Relaxed surfaces of CaCu10Zn2 (Fmmm)

Miller indices refer to the conventional cell with roughly a = 4.9 Å, b = 11.9 Å, c = 12.0 Å. A slab's termination, or an adsorbate's site, needn't be the most stable one. Unless it was free, the lattice is the bulk crystal's, which may come from another functional.

A (111) slab (3 Ca, 30 Cu and 6 Zn atoms), relaxed in r2SCAN with the first 13 atoms held:
39
Lattice="6.4152 0 0 0.9123 6.4262 0 0 0 26.4918" pbc="T T F"
Ca 0 0 11.729
Cu 3.208 0 11.729
Cu 4.427 2.271 11.71
Zn 0.456 3.213 11.729
Cu 2.901 4.155 11.748
Cu 5.156 4.553 12.876
Cu 1.988 1.707 13.227
Cu 4.244 0.669 13.821
Zn 5.959 2.432 13.829
Cu 1.259 4.195 13.836
Cu 3.208 5.645 13.829
Cu 3.515 3.157 14.43
Cu 0.347 0.311 14.782
Zn 2.34 4.774 7.445
Ca 1.781 1.541 7.457
Cu 4.985 1.591 7.562
Cu 6.164 3.821 7.816
Cu 4.648 5.681 7.812
Cu 6.976 6.104 8.636
Cu 3.824 3.292 8.951
Cu 4.117 0.808 9.648
Cu 6.122 2.162 9.641
Zn 1.415 3.997 9.624
Cu 2.997 5.851 9.646
Cu 5.298 4.702 10.269
Cu 2.168 1.884 10.569
Cu 2.624 0.714 15.81
Cu 1.154 2.635 15.834
Ca 5.549 4.896 15.843
Cu 2.373 4.839 15.946
Zn 4.975 1.683 15.967
Cu 0.14 0.116 17.419
Cu 3.709 3.287 17.527
Cu 1.921 1.695 18.007
Cu 6.039 2.543 17.951
Cu 1.405 4.128 18.001
Cu 3.335 5.7 17.985
Zn 4.251 0.837 18.245
Cu 5.558 4.858 18.584

A (111) slab (6 Ca, 60 Cu and 12 Zn atoms), relaxed in r2SCAN with the first 28 atoms held:
78
Lattice="6.4152 0 0 1.8245 12.8524 0 0 0 27.6198" pbc="T T F"
Cu 5.156 4.553 11.71
Cu 6.069 10.979 11.71
Cu 1.988 1.707 12.062
Cu 2.901 8.133 12.062
Cu 4.244 0.669 12.656
Zn 5.959 2.432 12.663
Cu 1.259 4.195 12.671
Cu 3.208 5.645 12.663
Cu 5.156 7.095 12.656
Zn 6.871 8.858 12.663
Cu 2.171 10.622 12.671
Cu 4.12 12.071 12.663
Cu 3.515 3.157 13.264
Cu 4.427 9.583 13.264
Cu 0.347 0.311 13.616
Cu 1.259 6.737 13.616
Cu 2.602 0.709 14.744
Cu 3.515 7.135 14.744
Zn 5.047 1.651 14.763
Cu 1.076 2.593 14.782
Cu 2.295 4.864 14.763
Ca 5.503 4.864 14.763
Zn 5.959 8.077 14.763
Cu 1.988 9.019 14.782
Cu 3.208 11.29 14.763
Ca 6.415 11.29 14.763
Cu 3.332 2.99 15.91
Cu 4.244 9.417 15.91
Cu 7.284 6.434 7.93
Zn 1.335 4.022 8.266
Zn 2.117 10.538 8.294
Cu 3.712 3.2 8.412
Cu 4.439 9.621 8.437
Cu 4.147 0.734 8.525
Cu 3.125 5.601 8.49
Cu 5.011 7.196 8.489
Cu 6.786 8.775 8.52
Cu 3.992 12.072 8.538
Cu 5.982 2.298 8.563
Cu 5.436 4.792 9.037
Cu 2.699 8.001 8.985
Cu 6.197 11.114 9.171
Cu 1.984 1.73 9.256
Zn 0.503 3.225 10.546
Cu 4.056 6.444 10.544
Zn 1.427 9.605 10.531
Ca 8.201 12.828 10.544
Cu 3.164 0.01 10.569
Cu 4.378 2.222 10.625
Cu 5.247 8.67 10.635
Cu 2.886 4.131 10.656
Ca 7.288 6.408 10.663
Cu 3.776 10.589 10.665
Cu 0.204 0.169 16.215
Cu 1.102 6.575 16.234
Cu 5.791 2.704 16.848
Cu 2.272 10.504 16.829
Zn 4.078 0.869 16.864
Cu 1.39 4.056 16.853
Cu 3.403 5.452 16.866
Zn 4.994 7.283 16.86
Cu 6.673 9.15 16.862
Cu 4.33 11.85 16.852
Cu 2.609 8.056 17.401
Cu 1.674 1.57 17.542
Cu 5.853 5.176 17.841
Cu 6.751 11.605 17.857
Cu 5.736 1.04 18.674
Cu 1.757 5.57 18.739
Cu 6.622 7.451 18.682
Cu 2.671 12.046 18.669
Cu 0.507 3.261 18.93
Cu 1.443 9.708 18.948
Zn 3.16 0.087 19.045
Ca 3.717 3.316 19.038
Zn 4.176 6.48 19.114
Ca 4.608 9.718 19.112
Cu 2.276 7.671 19.868

A (010) slab (2 Ca, 20 Cu and 4 Zn atoms), relaxed in r2SCAN with the first 11 atoms held:
26
Lattice="4.8383 0 0 2.4192 6.023 0 0 0 25.5439" pbc="T T F"
Cu 4.838 1.356 10.733
Cu 2.419 4.667 10.733
Ca 2.419 0 12.092
Zn 1.21 3.011 12.092
Zn 3.629 3.011 12.092
Cu 4.838 1.356 13.452
Cu 2.419 4.667 13.452
Cu 2.419 2.122 14.239
Cu 4.838 3.901 14.239
Cu 1.21 0 15.063
Cu 3.629 0 15.063
Cu 2.419 1.606 7.651
Cu 4.838 4.417 7.651
Cu 4.838 2.076 8.33
Cu 2.419 3.947 8.33
Cu 1.219 0 9.058
Cu 3.619 0 9.058
Cu 2.419 2.142 9.983
Cu 4.838 3.881 9.983
Cu 4.838 2.101 15.887
Cu 2.419 3.922 15.887
Cu 2.419 1.349 16.667
Cu 4.838 4.674 16.667
Ca 0 0 18.03
Zn 1.21 3.011 18.004
Zn 3.629 3.011 18.004

A (011) slab (3 Ca, 30 Cu and 6 Zn atoms), relaxed in r2SCAN with the first 13 atoms held:
39
Lattice="4.8383 0 0 0 8.4604 0 0 0 26.5362" pbc="T T F"
Cu 2.419 1.269 11.74
Cu 0 2.368 11.763
Ca 2.419 4.288 11.778
Cu 0 6.208 11.793
Cu 2.419 7.306 11.816
Cu 0 0.003 12.989
Cu 0 4.277 13.698
Zn 1.21 2.144 13.893
Zn 3.629 2.144 13.893
Cu 1.21 6.374 13.893
Cu 3.629 6.374 13.893
Cu 2.419 0.011 14.088
Cu 2.419 4.285 14.796
Ca 0 0.119 7.463
Cu 2.419 2.092 7.605
Cu 2.419 6.516 7.59
Cu 0 5.523 7.737
Cu 0 3.113 7.773
Cu 2.419 4.292 8.61
Cu 2.419 0.109 9.37
Cu 1.214 2.191 9.681
Cu 3.624 2.191 9.681
Zn 1.213 6.457 9.699
Zn 3.625 6.457 9.699
Cu 0 4.299 9.977
Cu 0 0.118 10.546
Cu 0 5.457 15.919
Ca 0 0.006 15.986
Cu 2.419 1.953 16.011
Cu 0 3.012 15.975
Cu 2.419 6.519 16.011
Cu 2.419 4.201 17.325
Cu 2.419 8.457 17.86
Cu 1.191 2.09 18.069
Cu 3.647 2.09 18.069
Cu 0 4.21 18.079
Zn 1.2 6.328 18.186
Zn 3.638 6.328 18.186
Cu 0 0.025 18.752

A (001) slab (2 Ca, 20 Cu and 4 Zn atoms), relaxed in r2SCAN:
26
Lattice="4.8383 0 0 2.4192 5.9415 0 0 0 27.066" pbc="T T F"
Zn 4.094 0 7.775
Cu 4.781 2.262 8.493
Cu 2.362 3.68 8.493
Cu 2.378 1.275 9.097
Cu 4.797 4.666 9.097
Ca 4.829 0 10.545
Cu 3.578 2.99 10.517
Cu 5.997 2.951 10.517
Cu 2.391 1.361 11.88
Cu 4.811 4.581 11.88
Cu 4.801 2.151 12.636
Cu 2.382 3.791 12.636
Zn 1.18 0 13.533
Zn 3.599 0 13.533
Cu 2.382 2.151 14.43
Cu 4.801 3.791 14.43
Cu 4.811 1.361 15.186
Cu 2.391 4.581 15.186
Ca 2.41 0 16.521
Cu 3.578 2.951 16.549
Cu 5.997 2.99 16.549
Cu 4.797 1.275 17.969
Cu 2.378 4.666 17.969
Cu 2.362 2.262 18.573
Cu 4.781 3.68 18.573
Zn 1.675 0 19.291

A (100) slab (5 Ca, 50 Cu and 10 Zn atoms), relaxed in r2SCAN:
65
Lattice="8.4604 0 0 0.1152 8.4596 0 0 0 27.1158" pbc="T T F"
Zn 6.366 6.241 7.541
Cu 2.288 6.19 7.639
Ca 4.303 4.059 8.623
Cu 6.582 0.045 8.709
Cu 8.445 1.927 8.738
Cu 0.104 6.586 8.68
Cu 4.294 7.106 8.734
Cu 2.03 8.436 8.707
Cu 1.239 4.313 8.968
Cu 7.334 4.26 8.966
Cu 4.276 0.978 9.181
Zn 2.16 2.14 9.751
Cu 6.346 2.148 9.868
Zn 6.439 6.409 9.946
Cu 2.201 6.372 9.959
Ca 0.004 0.043 11.108
Cu 8.461 3.045 11.105
Cu 4.308 6.129 11.149
Cu 5.45 0.068 11.23
Cu 4.261 2.404 11.18
Cu 2.427 4.241 11.155
Cu 6.141 4.248 11.162
Cu 0.113 5.468 11.179
Cu 3.121 8.432 11.189
Zn 2.119 2.126 12.315
Cu 6.385 2.151 12.337
Cu 2.201 6.362 12.354
Zn 6.435 6.374 12.358
Cu 1.899 0.018 13.558
Cu 6.573 0.055 13.558
Cu 4.282 1.25 13.558
Cu 8.474 1.944 13.558
Cu 7.295 4.221 13.558
Cu 1.272 4.282 13.558
Ca 4.276 4.257 13.558
Cu 0.105 6.577 13.558
Cu 4.286 7.278 13.558
Zn 2.119 2.126 14.801
Cu 6.385 2.151 14.778
Cu 2.201 6.362 14.762
Zn 6.435 6.374 14.757
Cu 5.45 0.068 15.885
Cu 4.261 2.404 15.936
Cu 0.113 5.468 15.936
Cu 3.121 8.432 15.927
Ca 0.004 0.043 16.008
Cu 8.461 3.045 16.011
Cu 2.427 4.241 15.961
Cu 6.141 4.248 15.954
Cu 4.308 6.129 15.966
Cu 6.346 2.148 17.247
Cu 2.201 6.372 17.157
Zn 6.439 6.409 17.169
Zn 2.16 2.14 17.365
Cu 4.276 0.978 17.935
Cu 1.239 4.313 18.148
Cu 7.334 4.26 18.15
Cu 6.582 0.045 18.407
Cu 8.445 1.927 18.378
Cu 0.104 6.586 18.436
Cu 4.294 7.106 18.381
Cu 2.03 8.436 18.408
Ca 4.303 4.059 18.493
Cu 2.288 6.19 19.477
Zn 6.366 6.241 19.575

A (131) slab (4 Ca, 40 Cu and 8 Zn atoms), relaxed in r2SCAN with the first 21 atoms held:
52
Lattice="6.4907 0 0 -2.705 8.9809 0 0 0 26.6518" pbc="T T F"
Cu 1.068 7.628 11.277
Cu 2.871 1.42 11.527
Cu 5.232 2.653 11.564
Cu 1.258 3.411 12.232
Cu 0.451 1.124 12.364
Ca -0.902 5.614 12.364
Zn 2.344 5.614 12.364
Cu 3.429 7.818 12.496
Cu 4.521 0.827 13.201
Cu -0.545 8.576 13.164
Cu 3.62 3.601 13.451
Cu -0.451 2.807 13.849
Zn 1.442 7.298 13.849
Cu 1.969 2.013 14.248
Cu 1.068 4.787 14.497
Cu 3.429 6.019 14.534
Cu -0.545 6.777 15.203
Ca 0 0 15.334
Zn 3.245 0 15.334
Cu -1.352 4.49 15.334
Cu 4.331 2.204 15.466
Cu 4.488 6.036 7.833
Zn 4.994 0.353 7.924
Cu 0.462 5.133 7.95
Cu 2.826 4.538 8.573
Cu 1.976 6.994 8.616
Cu -2.235 8.26 8.685
Ca 0.865 2.263 9.229
Zn 4.069 2.295 9.172
Cu 3.046 0.065 9.304
Cu -0.419 6.776 9.45
Cu -1.258 4.445 9.546
Cu 1.172 5.148 10.271
Cu 3.604 6.455 10.299
Cu 5.389 0.315 10.519
Zn 3.254 3.87 10.912
Cu -1.36 8.447 10.895
Cu 0.349 2.959 16.144
Cu 2.742 4.154 16.172
Cu 1.848 6.877 16.335
Cu 4.252 6.172 16.798
Zn 2.362 1.695 16.909
Cu 0.173 5.332 17.219
Cu -0.775 8.238 17.432
Cu 4.359 0.355 17.508
Cu 0.227 1.174 17.973
Zn 1.351 3.469 18.349
Cu 3.356 7.857 18.285
Ca 4.674 3.31 18.382
Cu 2.619 5.494 18.381
Cu 0.984 7.206 18.664
Cu -1.315 6.337 18.941

A (101) slab (5 Ca, 50 Cu and 10 Zn atoms), relaxed in r2SCAN:
65
Lattice="6.4907 0 0 0 11.8831 0 0 0 26.2442" pbc="T T F"
Cu 5.921 8.753 7.624
Cu 3.409 8.295 8.199
Cu 4.477 10.65 8.21
Cu 4.48 1.259 8.275
Cu 3.175 3.524 8.305
Zn 2.433 0.019 8.528
Zn 2.368 5.939 8.487
Ca 5.495 5.855 8.551
Cu 0.382 1.382 9.118
Cu 0.398 10.54 9.068
Cu 1.061 8.041 9.388
Cu 1.044 3.804 9.645
Cu 5.167 3.01 9.709
Cu 5.157 8.944 9.797
Cu 2.69 2.115 10.207
Cu 2.659 9.733 10.153
Cu 3.451 4.652 10.445
Cu 3.438 7.266 10.428
Zn 1.412 5.975 10.83
Zn 1.438 11.88 10.834
Ca 4.694 0.002 10.884
Cu 5.9 4.641 11.382
Cu 5.925 7.291 11.376
Cu 0.168 2.162 11.646
Cu 0.182 9.752 11.652
Cu 4.252 2.97 12.004
Cu 4.241 8.935 12.011
Cu 1.806 3.808 12.348
Cu 1.807 8.097 12.351
Cu 2.537 1.341 12.626
Cu 2.52 10.554 12.617
Zn 0.54 0.023 13.122
Zn 0.54 5.961 13.122
Ca 3.786 5.956 13.122
Cu 5.034 1.341 13.619
Cu 5.051 10.554 13.627
Cu 5.766 3.808 13.896
Cu 5.765 8.097 13.894
Cu 3.319 2.97 14.24
Cu 3.331 8.935 14.233
Cu 0.913 2.162 14.599
Cu 0.898 9.752 14.592
Cu 1.671 4.641 14.862
Cu 1.646 7.291 14.868
Ca 2.878 0.002 15.361
Zn 6.159 5.975 15.414
Zn 6.133 11.88 15.41
Cu 4.121 4.652 15.8
Cu 4.133 7.266 15.817
Cu 4.881 2.115 16.038
Cu 4.912 9.733 16.091
Cu 2.415 8.944 16.447
Cu 2.405 3.01 16.535
Cu 0.037 3.804 16.6
Cu 0.02 8.041 16.857
Cu 0.699 1.382 17.127
Cu 0.683 10.54 17.176
Zn 5.138 0.019 17.716
Ca 2.076 5.855 17.693
Zn 5.204 5.939 17.757
Cu 4.396 3.524 17.939
Cu 3.091 1.259 17.969
Cu 4.162 8.295 18.045
Cu 3.095 10.65 18.034
Cu 1.65 8.753 18.62

A (113) slab (8 Ca, 80 Cu and 16 Zn atoms), relaxed in r2SCAN:
104
Lattice="9.7461 0 0 4.8424 11.8814 0 0 0 26.9817" pbc="T T F"
Zn 7.147 1.158 7.534
Cu 4.914 7.475 7.629
Cu 8.809 4.871 8.266
Cu 5.361 5.253 8.317
Cu 11.549 10.766 8.279
Cu 7.199 6.922 8.406
Cu 7.874 11.203 8.361
Cu 4.811 0.986 8.502
Ca 12.065 5.952 8.78
Zn 8.649 8.91 8.791
Ca 4.841 11.807 8.801
Cu 3.677 3.114 8.899
Zn 6.206 3.065 8.885
Cu 6.129 9.095 8.886
Cu 1.239 2.992 8.959
Cu 13.361 8.971 8.962
Cu 8.569 2.631 9.194
Cu 10.948 8.639 9.406
Cu 9.293 6.78 9.786
Cu 6.943 0.85 9.933
Cu 2.589 1.151 9.997
Cu 7.241 5.194 10.046
Cu 9.785 10.999 10.002
Cu 4.975 7.084 10.071
Zn 4.879 4.42 10.52
Cu 9.736 4.429 10.457
Zn 7.373 10.331 10.506
Cu 12.216 10.366 10.574
Cu 4.722 1.848 10.982
Cu 2.414 3.812 11.039
Cu 7.114 7.795 10.993
Cu 10.196 2.119 11.103
Cu 4.895 9.726 11.076
Cu 12.644 8.074 11.173
Cu 8.59 0.128 11.827
Cu 10.979 6.076 11.761
Zn 6.123 11.86 11.937
Ca 7.336 2.961 12.021
Zn 3.654 5.909 11.998
Cu 8.579 5.925 12.013
Ca 9.746 8.855 12.049
Cu 11.004 11.849 12.044
Cu 6.1 5.786 12.19
Cu 8.56 11.701 12.163
Cu 2.511 2.128 12.815
Cu 4.45 3.743 12.818
Cu 6.897 9.685 12.809
Cu 4.898 8.067 12.867
Cu 10.004 4.011 12.975
Cu 12.383 9.955 13.074
Cu 4.934 1.456 13.485
Zn 9.842 1.471 13.471
Cu 7.353 7.392 13.497
Zn 12.19 7.376 13.51
Cu 4.746 10.774 13.907
Cu 2.282 4.837 14.007
Cu 7.388 0.781 14.115
Cu 7.836 5.105 14.163
Cu 9.775 6.719 14.166
Cu 10.232 11.043 14.172
Cu 6.187 3.062 14.792
Cu 8.569 9.028 14.819
Cu 6.125 8.88 14.938
Ca 7.382 11.874 14.932
Cu 3.708 2.923 14.968
Zn 8.633 2.939 14.984
Ca 4.95 5.887 14.96
Zn 11.006 8.869 15.044
Cu 1.308 2.771 15.221
Cu 3.697 8.719 15.155
Cu 9.389 0.774 15.809
Cu 9.873 5.035 15.942
Cu 11.837 6.728 15.878
Cu 12.234 11.003 15.905
Cu 5.173 1.053 15.989
Cu 7.564 7 16
Cu 4.913 10.363 16.407
Cu 2.551 4.418 16.525
Zn 7.408 4.427 16.462
Zn 9.756 10.398 16.476
Cu 7.311 1.763 16.91
Cu 5.046 3.654 16.935
Cu 9.697 7.697 16.984
Cu 5.344 7.997 17.049
Cu 7.344 9.73 16.98
Cu 2.994 2.068 17.196
Cu 1.339 0.208 17.576
Cu 3.718 6.217 17.787
Cu 11.048 5.856 18.023
Cu 13.515 11.758 18.02
Cu 8.609 5.733 18.083
Zn 6.081 5.783 18.096
Cu 11 11.634 18.096
Ca 9.967 2.895 18.202
Ca 12.288 8.922 18.181
Zn 8.48 11.818 18.191
Cu 7.476 7.862 18.48
Cu 5.087 1.926 18.576
Cu 9.255 9.526 18.621
Cu 6.926 3.594 18.664
Cu 3.478 3.977 18.715
Cu 5.58 9.963 18.703
Cu 7.373 1.373 19.353
Zn 5.139 7.689 19.448

A (012) slab (8 Ca, 80 Cu and 16 Zn atoms), relaxed in r2SCAN:
104
Lattice="4.8383 0 0 0 26.6446 0 0 0 25.7646" pbc="T T F"
Cu 1.208 23.929 7.617
Cu 3.63 23.929 7.617
Cu 2.419 16.24 8.133
Cu 0 3.051 8.17
Cu 0 21.949 8.206
Cu 2.419 2.042 8.28
Cu 0 15.22 8.273
Cu 2.419 8.781 8.377
Ca 0 0.031 8.641
Ca 2.419 13.258 8.747
Cu 0 17.622 8.73
Zn 1.194 19.892 8.73
Zn 3.644 19.892 8.73
Cu 2.419 4.412 8.798
Zn 1.225 6.667 8.805
Zn 3.614 6.667 8.805
Cu 2.419 22.153 8.898
Cu 0 8.876 9.08
Cu 0 11.284 9.538
Cu 2.419 24.817 9.452
Cu 2.419 18.052 9.797
Cu 0 23.847 9.806
Cu 0 4.809 9.87
Cu 2.419 10.514 9.959
Cu 1.209 2.68 10.243
Cu 3.629 2.68 10.243
Cu 1.209 15.936 10.213
Cu 3.629 15.936 10.213
Cu 2.419 0.601 10.591
Cu 0 13.861 10.574
Cu 0 21.525 10.622
Cu 2.419 8.216 10.752
Cu 2.419 20.436 10.862
Cu 0 7.113 10.989
Cu 2.419 22.951 11.243
Cu 0 9.612 11.415
Ca 0 18.619 11.508
Zn 1.211 25.32 11.51
Zn 3.627 25.32 11.51
Ca 2.419 5.323 11.609
Zn 1.206 11.988 11.577
Zn 3.633 11.988 11.577
Cu 0 0.965 11.698
Cu 2.419 14.263 11.709
Cu 2.419 16.783 12.117
Cu 0 3.472 12.178
Cu 0 15.727 12.435
Cu 0 23.348 12.378
Cu 2.419 2.42 12.468
Cu 2.419 10.034 12.54
Cu 1.211 21.277 12.819
Cu 3.627 21.277 12.819
Cu 1.211 7.945 12.945
Cu 3.627 7.945 12.945
Cu 2.419 19.188 13.225
Cu 2.419 0.157 13.296
Cu 0 13.494 13.33
Cu 0 5.873 13.386
Cu 2.419 12.438 13.647
Cu 0 25.749 13.586
Cu 0 1.611 14.066
Cu 2.419 14.958 14.056
Zn 1.206 17.234 14.188
Zn 3.633 17.234 14.188
Ca 2.419 23.899 14.155
Zn 1.211 3.901 14.255
Zn 3.627 3.901 14.255
Ca 0 10.602 14.256
Cu 0 19.609 14.35
Cu 2.419 6.27 14.521
Cu 0 22.108 14.776
Cu 2.419 8.786 14.903
Cu 2.419 21.005 15.013
Cu 0 7.696 15.143
Cu 2.419 1.975 15.173
Cu 0 15.36 15.191
Cu 1.209 26.541 15.521
Cu 3.629 26.541 15.521
Cu 1.209 13.285 15.552
Cu 3.629 13.285 15.552
Cu 2.419 18.707 15.806
Cu 0 24.413 15.895
Cu 0 5.375 15.959
Cu 2.419 11.169 15.967
Cu 0 17.937 16.226
Cu 2.419 4.404 16.313
Cu 0 20.345 16.685
Cu 2.419 7.068 16.866
Zn 1.194 9.33 17.035
Zn 3.644 9.33 17.035
Cu 0 11.599 17.035
Ca 2.419 15.964 17.018
Zn 1.225 22.555 16.959
Zn 3.614 22.555 16.959
Cu 2.419 24.809 16.966
Ca 0 2.545 17.124
Cu 2.419 20.44 17.388
Cu 2.419 0.535 17.485
Cu 0 14.001 17.492
Cu 0 7.272 17.558
Cu 2.419 12.981 17.632
Cu 0 26.17 17.595
Cu 1.208 5.292 18.148
Cu 3.63 5.292 18.148

A (110) slab (5 Ca, 50 Cu and 10 Zn atoms), relaxed in r2SCAN with the first 24 atoms held:
65
Lattice="6.4152 0 0 0 12.046 0 0 0 25.7102" pbc="T T F"
Cu 5.156 4.667 10.966
Cu 5.156 7.379 10.966
Ca 0 0 11.479
Cu 3.208 0 11.479
Cu 3.208 6.023 11.479
Cu 1.259 4.667 11.991
Cu 1.259 7.379 11.991
Cu 1.988 2.122 12.288
Cu 1.988 9.924 12.288
Zn 5.959 3.011 12.599
Zn 5.959 9.034 12.599
Cu 3.515 3.901 12.91
Cu 3.515 8.145 12.91
Cu 4.244 1.356 13.207
Cu 4.244 10.69 13.207
Cu 2.295 0 13.719
Cu 2.295 6.023 13.719
Ca 5.503 6.023 13.719
Cu 0.347 1.356 14.232
Cu 0.347 10.69 14.232
Cu 1.076 3.901 14.529
Cu 1.076 8.145 14.529
Zn 5.047 3.011 14.839
Zn 5.047 9.034 14.839
Cu 3.196 4.607 7.637
Cu 3.196 7.439 7.637
Zn 1.325 3.051 7.964
Zn 1.325 8.995 7.964
Cu 3.673 2.209 8.213
Cu 3.673 9.837 8.213
Cu 5.343 3.807 8.638
Cu 5.343 8.239 8.638
Cu 6.046 1.326 8.756
Cu 6.046 10.72 8.756
Ca 0.904 6.023 9.094
Cu 4.103 0 9.217
Cu 4.228 6.023 9.2
Cu 2.041 1.255 9.713
Cu 2.041 10.791 9.713
Cu 2.894 3.921 10.08
Cu 2.894 8.125 10.08
Zn 0.49 3.004 10.349
Zn 0.49 9.042 10.349
Cu 4.377 2.104 10.71
Cu 4.377 9.942 10.71
Cu 2.617 2.126 15.126
Cu 2.617 9.92 15.126
Cu 3.41 4.7 15.453
Cu 3.41 7.346 15.453
Cu 1.368 0 15.945
Cu 1.386 6.023 15.91
Ca 4.547 0 15.987
Cu 5.848 4.638 16.522
Cu 5.848 7.408 16.522
Cu 0.119 2.153 16.665
Cu 0.119 9.893 16.665
Cu 1.776 3.884 17.144
Cu 1.776 8.162 17.144
Zn 4.127 2.95 17.23
Zn 4.127 9.096 17.23
Cu 2.263 1.454 17.615
Cu 2.263 10.592 17.615
Cu 0.315 0 18.028
Cu 0.656 6.023 18.108
Ca 3.731 6.023 18.152

A (133) slab (5 Ca, 50 Cu and 10 Zn atoms), relaxed in r2SCAN with the first 19 atoms held:
65
Lattice="8.4604 0 0 4.1726 8.4001 0 0 0 27.1883" pbc="T T F"
Cu 8.471 1.123 11.605
Zn 2.144 2.07 12.383
Cu 6.374 2.07 12.383
Cu 6.54 6.263 12.396
Cu 10.38 6.278 12.369
Cu 4.277 3.017 13.16
Cu 4.285 5.66 13.429
Zn 2.144 4.16 13.601
Cu 6.374 4.16 13.601
Cu 5.442 8.341 13.633
Ca 8.46 8.36 13.601
Cu 11.479 8.379 13.568
Cu 8.464 2.66 13.772
Cu 8.471 5.303 14.041
Cu 2.368 2.043 14.832
Cu 6.208 2.058 14.806
Cu 6.374 6.25 14.819
Zn 10.604 6.25 14.819
Cu 4.277 7.197 15.596
Zn 6.072 1.828 7.634
Cu 2.184 2.05 7.634
Cu 10.73 6.346 7.66
Cu 8.429 2.986 8.395
Zn 6.338 4.206 8.598
Cu 8.495 5.769 8.649
Ca 4.253 8.382 8.612
Cu 10.5 4.196 8.714
Cu 9.706 8.224 8.838
Cu 4.16 2.82 8.949
Cu 3.204 0.275 8.972
Cu 4.189 5.305 9.165
Zn 6.342 6.342 9.772
Cu 1.844 2.122 9.967
Cu 6.591 2.083 9.964
Cu 10.579 6.241 9.995
Cu 8.447 7.229 10.792
Cu 4.308 1.517 11
Cu 3.008 4.163 11.144
Cu 5.436 4.161 11.162
Ca 8.437 4.209 11.176
Zn 6.289 8.353 11.193
Cu 10.572 8.37 11.188
Cu 4.214 6.835 11.279
Cu 8.535 1.484 15.921
Ca 4.316 4.133 16.002
Cu 7.315 4.127 16.008
Cu 9.735 4.129 16.04
Cu 6.341 8.348 16.001
Zn 10.648 8.374 15.997
Cu 8.441 6.853 16.183
Cu 4.299 1.136 16.367
Cu 2.165 2.061 17.206
Cu 10.836 6.219 17.288
Cu 6.249 6.282 17.339
Zn 6.41 1.975 17.447
Cu 8.547 3.006 18.04
Cu 8.565 5.521 18.15
Cu 9.545 8.087 18.155
Cu 3.048 0.032 18.298
Cu 4.235 2.574 18.534
Cu 2.199 4.149 18.453
Cu 4.299 5.257 18.542
Zn 6.432 4.178 18.551
Ca 4.24 8.263 18.551
Cu 2.004 1.967 19.509
